Relaxed structures: I41/amd Sn(110) on Im-3m Ir3Ge7(110)

8 cells of Sn(110) on 2 of Ir3Ge7(110), with [1-1-1] along [001]; the film is strained by +3.3% and −2.0% in the plane and −0.2% along its normal. The learned potential PET-MAD placed the film on the substrate, for up to three pairs of terminations. DFT then relaxed up to 6 Å on each side of the interface, with the rest of the substrate held and the rest of the film rigid, and the same atoms of each slab alone.

The interface (Ge56Ir24Sn48), relaxed in r2SCAN+rVV10:
128
Lattice="5.008 7.0824 0 -10.0161 7.0824 0 0 0 38.4" pbc="T T F"
Ge -6.131 4.335 7.086
Ge 1.381 4.335 7.086
Ge -6.377 9.805 7.095
Ge 1.135 9.805 7.095
Ge -0.813 2.28 8.554
Ge -1.696 4.811 8.559
Ge -7.606 7.074 8.559
Ge -4.926 7.09 8.554
Ge -0.094 7.074 8.559
Ge 2.586 7.09 8.554
Ge -3.317 9.362 8.554
Ge -4.2 11.893 8.559
Ir 1.677 2.371 8.814
Ir -4.181 4.712 8.813
Ir 3.331 4.712 8.813
Ir -0.827 9.453 8.814
Ge 1.211 4.452 10.133
Ge -6.224 9.709 10.134
Ge 1.288 9.709 10.134
Ge -1.293 11.535 10.133
Ge 0.82 1.162 10.747
Ge -3.327 5.92 10.748
Ge 4.185 5.92 10.748
Ge -1.684 8.244 10.747
Ir -1.69 1.194 10.808
Ir -8.328 5.891 10.815
Ir -0.816 5.891 10.815
Ir -4.194 8.277 10.808
Ge -1.253 3.543 11.642
Ge -6.26 7.085 11.644
Ge 1.252 7.085 11.644
Ge -3.757 10.626 11.642
Ir -3.306 2.338 12.735
Ir -6.71 4.745 12.735
Ir 0.802 4.745 12.735
Ir -5.81 9.42 12.735
Ge 1.666 2.356 12.766
Ge -4.17 4.727 12.766
Ge 3.342 4.727 12.766
Ge -0.838 9.438 12.766
Ge -1.252 0.885 13.286
Ge -8.764 6.197 13.286
Ge -1.252 6.197 13.286
Ge -3.756 7.968 13.286
Ge -0.009 3.544 14.834
Ge -2.53 3.564 14.799
Ge -5.834 5.9 14.819
Ir -3.309 5.943 14.817
Ge 1.672 5.891 14.843
Ir -9.203 8.225 14.793
Ir -1.694 8.223 14.811
Ge 0.811 8.25 14.794
Ge -6.676 8.255 14.802
Ge -5.01 10.641 14.805
Ge -2.504 10.617 14.814
Ir -5.816 13.019 14.808
Ge -3.721 7.946 16.321
Ge 3.768 7.951 16.264
Ge -8.801 6.243 16.355
Ge -1.284 6.229 16.37
Ir -6.793 4.805 16.837
Ir -5.761 9.403 16.807
Ir 1.7 9.403 16.782
Ge -8.272 9.495 16.826
Ge -4.236 4.697 16.912
Ir 0.738 4.786 16.896
Ge -0.811 9.536 16.889
Ge -6.694 11.765 16.922
Ge -1.432 3.59 17.986
Ge -6.245 7.074 18.009
Ge -3.772 10.646 17.987
Ge 1.197 7.13 18.052
Ir -4.151 8.217 18.743
Ir 3.338 8.243 18.657
Ir -8.372 6.003 18.831
Ge 0.749 1.309 18.872
Ir -0.933 5.931 18.856
Ge 4.199 5.987 18.947
Ge -1.74 8.279 18.919
Ge -3.448 5.874 19.073
Sn 1 4.097 19.637
Sn -2.453 11.261 20.66
Sn -4.516 3.974 20.782
Sn -5.407 8.82 20.947
Sn -2.281 2.051 21.01
Sn -6.481 11.6 21.076
Sn -7.964 7.339 21.156
Sn -0.908 6.319 21.47
Sn 2.087 6.733 22.497
Sn -0.345 3.563 22.619
Sn -6.202 5.855 23.098
Sn -3.558 9.553 23.076
Sn -3.168 5.22 23.159
Sn -0.547 8.788 23.151
Sn -4.953 13.955 23.263
Sn -7.5 10.419 23.61
Sn -3.203 2.875 25.047
Sn -4.504 11.621 25
Sn -3.872 7.344 25.127
Sn -6.862 8.024 25.127
Sn -0.222 2.035 25.184
Sn 2.155 5.742 25.238
Sn -0.777 6.533 25.193
Sn -1.449 10.955 25.221
Sn 1.203 3.725 27.219
Sn -1.927 4.61 27.219
Sn -5.057 5.495 27.219
Sn -8.187 6.381 27.219
Sn 3.707 7.266 27.219
Sn 0.577 8.151 27.219
Sn -2.553 9.036 27.219
Sn -5.683 9.922 27.219
Sn -1.612 2.394 29.294
Sn 0.892 5.935 29.294
Sn -2.238 6.821 29.294
Sn -5.368 7.706 29.294
Sn -8.498 8.591 29.294
Sn 0.266 10.362 29.294
Sn -2.864 11.247 29.294
Sn -5.994 12.133 29.294
Sn -0.359 4.161 31.318
Sn -3.489 5.046 31.318
Sn -6.619 5.931 31.318
Sn 2.145 7.702 31.318
Sn -0.985 8.587 31.318
Sn -4.115 9.473 31.318
Sn -7.245 10.358 31.318
Sn -4.741 13.899 31.318

The strained slab of I41/amd Sn(110) alone (Sn48), relaxed in r2SCAN+rVV10:
48
Lattice="5.008 7.0824 0 -10.0161 7.0824 0 0 0 24" pbc="T T F"
Sn 1.107 2.039 6.901
Sn -2.021 2.925 6.897
Sn -5.152 3.81 6.897
Sn 3.615 5.58 6.894
Sn 0.479 6.467 6.899
Sn -2.647 7.35 6.897
Sn -5.779 8.238 6.898
Sn -3.275 11.777 6.898
Sn -0.072 4.276 8.811
Sn -3.202 5.161 8.81
Sn -6.332 6.047 8.809
Sn -9.462 6.93 8.81
Sn 2.434 7.815 8.807
Sn -0.699 8.704 8.811
Sn -3.827 9.586 8.81
Sn -6.958 10.476 8.81
Sn -0.283 2.118 10.938
Sn -3.413 3.002 10.937
Sn 2.22 5.66 10.938
Sn -0.91 6.545 10.938
Sn -4.04 7.429 10.938
Sn -7.169 8.316 10.937
Sn -1.537 10.973 10.939
Sn -4.665 11.855 10.938
Sn 1.271 3.7 13.016
Sn -1.859 4.585 13.016
Sn -4.989 5.471 13.016
Sn -8.119 6.356 13.016
Sn 3.775 7.241 13.016
Sn 0.645 8.127 13.016
Sn -2.485 9.012 13.016
Sn -5.615 9.897 13.016
Sn -1.543 2.369 15.091
Sn 0.961 5.911 15.091
Sn -2.169 6.796 15.091
Sn -5.299 7.681 15.091
Sn -8.429 8.567 15.091
Sn 0.335 10.337 15.091
Sn -2.795 11.223 15.091
Sn -5.925 12.108 15.091
Sn -0.29 4.136 17.114
Sn -3.42 5.021 17.114
Sn -6.55 5.907 17.114
Sn 2.214 7.677 17.114
Sn -0.916 8.563 17.114
Sn -4.046 9.448 17.114
Sn -7.176 10.333 17.114
Sn -4.672 13.875 17.114

The interface (Ge56Ir24Sn48), relaxed in r2SCAN+rVV10:
128
Lattice="5.008 7.0824 0 -10.0161 7.0824 0 0 0 38.4" pbc="T T F"
Ge -1.252 3.545 7.394
Ge -3.756 10.628 7.394
Ge -4.311 4.76 8.189
Ge 3.201 4.76 8.189
Ge -8.221 9.366 8.157
Ge -0.709 9.366 8.157
Ir -3.167 2.456 8.316
Ir 0.668 4.623 8.315
Ir -5.671 9.538 8.316
Ir -1.836 11.705 8.315
Ge -8.867 6.427 8.513
Ge -1.355 6.427 8.513
Ge -3.676 7.758 8.546
Ge 3.837 7.758 8.546
Ge -5.862 5.899 10.215
Ge 1.65 5.899 10.215
Ge -6.672 8.267 10.216
Ge 0.84 8.267 10.216
Ge -0.013 3.482 10.313
Ge -2.49 3.593 10.32
Ge -2.517 10.565 10.313
Ge -4.994 10.676 10.32
Ir 0.805 1.139 10.399
Ir -3.318 5.937 10.391
Ir 4.194 5.937 10.391
Ir -1.699 8.221 10.399
Ge -1.224 6.173 11.774
Ge -3.79 7.982 11.777
Ge 3.722 7.982 11.777
Ge -3.728 13.255 11.774
Ge -4.196 4.721 12.349
Ge 3.317 4.721 12.349
Ir -6.713 4.748 12.381
Ir 0.8 4.748 12.381
Ge -8.328 9.442 12.35
Ir -5.809 9.416 12.383
Ge -0.816 9.442 12.35
Ir 1.703 9.416 12.383
Ge -1.252 3.541 13.357
Ge -6.26 7.082 13.357
Ge 1.252 7.082 13.357
Ge -3.756 10.624 13.357
Ir -1.698 1.205 14.347
Ir -4.196 8.29 14.341
Ge -3.324 5.904 14.373
Ir -0.801 5.868 14.366
Ge -1.661 8.249 14.377
Ge -9.182 8.251 14.376
Ir -3.305 12.943 14.361
Ge -5.83 12.981 14.372
Ge -3.74 2.649 14.914
Ge 1.234 4.412 14.919
Ge -6.241 9.743 14.909
Ge -1.253 11.483 14.894
Ge -0.832 2.361 16.433
Ir -4.178 4.67 16.393
Ge -5.002 7.044 16.389
Ge -7.483 7.1 16.406
Ge 2.455 7.064 16.365
Ir -8.308 9.479 16.4
Ir -0.804 9.466 16.418
Ir -6.697 11.756 16.396
Ge -1.637 4.707 16.485
Ge -0.039 7.063 16.48
Ge -3.361 9.415 16.458
Ge -4.144 11.811 16.493
Ge -6.231 4.407 17.891
Ge -3.774 2.668 18.058
Ge 1.37 4.366 18.137
Ge -6.259 9.787 18.064
Ge 0.731 1.108 18.407
Ge 4.176 5.935 18.39
Ir -4.318 8.222 18.43
Ir 3.199 8.265 18.396
Ir -0.674 5.796 18.537
Ir -8.126 5.886 18.489
Ge -3.244 5.919 18.467
Ge -1.785 8.332 18.487
Ge 1.512 6.828 19.55
Ge -6.446 7.431 19.606
Sn -1.015 3.385 19.988
Sn -4.056 4.071 20.47
Sn -7.951 9.697 20.452
Sn -1.893 11.675 20.676
Sn -4.729 12.635 20.801
Sn -0.93 7.297 20.869
Sn -3.999 8.541 21.049
Sn 2.355 5.846 21.94
Sn -5.9 10.494 22.483
Sn -1.759 1.568 22.595
Sn -2.917 5.908 22.681
Sn -5.941 6.742 22.698
Sn -8.878 7.668 22.704
Sn 0.254 9.258 22.749
Sn -0.092 4.556 22.917
Sn -2.759 10.291 23.274
Sn -5.338 4.519 24.782
Sn 0.996 2.599 24.915
Sn -2.343 3.526 24.888
Sn 3.235 6.3 24.904
Sn 0.177 7.099 24.865
Sn -2.834 7.858 24.932
Sn -5.961 8.812 24.922
Sn -3.815 12.584 24.903
Sn -0.442 0.919 26.961
Sn 2.062 4.461 26.961
Sn -1.068 5.346 26.961
Sn -4.198 6.231 26.961
Sn -7.328 7.117 26.961
Sn 1.436 8.887 26.961
Sn -1.694 9.773 26.961
Sn -4.824 10.658 26.961
Sn -0.752 3.13 29.036
Sn -3.882 4.016 29.036
Sn 1.752 6.671 29.036
Sn -1.378 7.557 29.036
Sn -4.508 8.442 29.036
Sn -7.638 9.327 29.036
Sn -2.004 11.983 29.036
Sn -5.134 12.868 29.036
Sn 0.501 4.897 31.06
Sn -2.629 5.782 31.06
Sn -5.759 6.667 31.06
Sn -8.889 7.553 31.06
Sn 3.005 8.438 31.06
Sn -0.125 9.323 31.06
Sn -3.255 10.209 31.06
Sn -6.385 11.094 31.06

The interface (Ge56Ir24Sn48), relaxed in r2SCAN+rVV10:
128
Lattice="5.008 7.0824 0 -10.0161 7.0824 0 0 0 38.4" pbc="T T F"
Ge 0.786 1.124 7.463
Ge -3.304 5.966 7.458
Ge 4.208 5.966 7.458
Ge -1.718 8.207 7.463
Ir -0.914 5.951 7.781
Ir -4.11 8.215 7.779
Ir 3.402 8.215 7.779
Ir -3.418 13.033 7.781
Ge -1.263 3.543 8.323
Ge -6.267 7.082 8.322
Ge 1.245 7.082 8.322
Ge -3.767 10.625 8.323
Ge 1.718 2.435 9.435
Ge -4.228 4.65 9.432
Ge 3.284 4.65 9.432
Ge -0.786 9.517 9.435
Ir -3.275 2.315 9.602
Ir -6.748 4.773 9.601
Ir 0.764 4.773 9.601
Ir -5.779 9.397 9.602
Ge -1.274 6.206 10.117
Ge -3.741 7.951 10.115
Ge 3.771 7.951 10.115
Ge -3.778 13.289 10.117
Ir 0.801 1.136 11.641
Ge 0.002 3.528 11.576
Ge -2.509 3.552 11.581
Ge -5.831 5.902 11.581
Ir -3.309 5.947 11.643
Ge 1.681 5.902 11.581
Ir 4.203 5.947 11.643
Ir -1.703 8.219 11.641
Ge -6.693 8.261 11.579
Ge 0.819 8.261 11.579
Ge -5.013 10.635 11.581
Ge -2.502 10.611 11.576
Ge -1.252 0.885 13.143
Ge -8.764 6.197 13.143
Ge -1.252 6.197 13.143
Ge -3.756 7.968 13.143
Ge -4.197 4.717 13.642
Ge -8.324 9.452 13.62
Ge -0.842 9.46 13.644
Ge -6.673 11.788 13.634
Ir 0.802 4.749 13.683
Ir -5.791 9.414 13.72
Ir 1.693 9.424 13.698
Ir -1.722 11.834 13.732
Ge -1.245 3.528 14.674
Ge -6.271 7.082 14.711
Ge 1.251 7.086 14.675
Ge -3.756 10.623 14.718
Ir -1.693 1.201 15.635
Ge 0.827 1.193 15.629
Ir -0.82 5.877 15.632
Ir -8.328 5.895 15.724
Ge -3.348 5.9 15.672
Ge 4.161 5.915 15.663
Ir -4.212 8.272 15.717
Ge -1.682 8.255 15.672
Ge 1.256 4.44 16.159
Ge -6.242 9.738 16.236
Ge 1.252 9.714 16.212
Ge -1.298 11.505 16.284
Ir 1.688 2.439 17.575
Ge -1.675 4.495 17.594
Ir -4.196 4.651 17.645
Ir 3.287 4.731 17.66
Ge 0 7.029 17.713
Ir -0.834 9.45 17.679
Ge -5.064 6.968 17.753
Ge 2.566 7.16 17.782
Ge -3.313 9.415 17.808
Ge -4.251 11.794 17.758
Ge -7.621 7.187 17.855
Ge -0.74 2.114 17.952
Ge 1.02 4.478 19.103
Ge 1.251 9.456 19.267
Ge -6.752 10.018 19.477
Ge -5.747 4.075 19.686
Sn -3.069 5.466 20.04
Sn -1.436 8.009 20.01
Sn 3.938 6.102 20.069
Sn -4.68 8.456 20.186
Sn -2.966 12.707 20.184
Sn -1.239 3.208 20.704
Sn 1.165 6.818 20.944
Sn 1.638 3.057 21.659
Sn -3.72 10.457 22.229
Sn -6.622 7.208 22.411
Sn -0.746 9.883 22.436
Sn 2.151 8.928 22.779
Sn 0.153 0.783 22.853
Sn -0.465 5.304 22.908
Sn -3.646 6.123 23.005
Sn -6.348 11.837 23.037
Sn -6.014 4.909 24.638
Sn -0.582 7.697 24.741
Sn -3.624 8.576 24.693
Sn -6.616 9.318 24.728
Sn 0.312 3.095 24.803
Sn 2.484 6.824 24.825
Sn -3.919 12.81 24.752
Sn -2.775 3.936 24.85
Sn -1.073 1.412 26.842
Sn 1.431 4.954 26.842
Sn -1.699 5.839 26.842
Sn -4.829 6.724 26.842
Sn -7.959 7.609 26.842
Sn 0.805 9.38 26.842
Sn -2.325 10.265 26.842
Sn -5.455 11.151 26.842
Sn 1.746 2.738 28.917
Sn -1.384 3.623 28.917
Sn -4.514 4.508 28.917
Sn 4.25 6.279 28.917
Sn 1.121 7.164 28.917
Sn -2.01 8.05 28.917
Sn -5.14 8.935 28.917
Sn -2.636 12.476 28.917
Sn 0.496 0.963 30.94
Sn 3 4.504 30.94
Sn -0.13 5.39 30.94
Sn -3.26 6.275 30.94
Sn -6.39 7.16 30.94
Sn 2.374 8.931 30.94
Sn -0.756 9.816 30.94
Sn -3.886 10.701 30.94
